Relaxed point defects in Ba2YCu3O6 (P4/mmm)

Each is one defect in a periodic cell, named by the atoms that it adds and removes. Nearby atoms may have rearranged, and its site needn't be the most stable one. Unless it was free, the lattice is the bulk crystal's, which may come from another functional.

One interstitial O atom (Ba4Cu6O13Y2), relaxed in r2SCAN with the lattice free:
25
Lattice="-3.8304 3.8898 0 -7.6608 0 0 19.152 0 11.806" pbc="T T T"
Cu -7.617 0.048 0.001
O -7.617 1.92 0.001
Cu -7.617 3.792 0.001
O -3.787 0.149 1.79
O -3.787 3.692 1.79
Ba -5.763 1.92 2.265
Ba -1.81 1.92 2.265
Cu -3.787 3.855 4.295
Cu 0.044 3.876 4.295
O 0.044 1.92 4.439
O 3.874 1.921 4.5
O -1.872 3.867 4.476
O 1.959 3.867 4.476
Y 1.959 1.919 5.904
Y 5.789 1.919 5.904
O 7.704 1.921 7.307
O 1.959 3.867 7.332
O 5.789 3.867 7.332
O 3.874 1.92 7.369
Cu 3.874 3.876 7.513
Cu 7.704 3.855 7.512
Ba 9.681 1.92 9.543
Ba 13.389 1.92 9.543
O 15.365 0.149 10.018
O 7.704 3.692 10.018
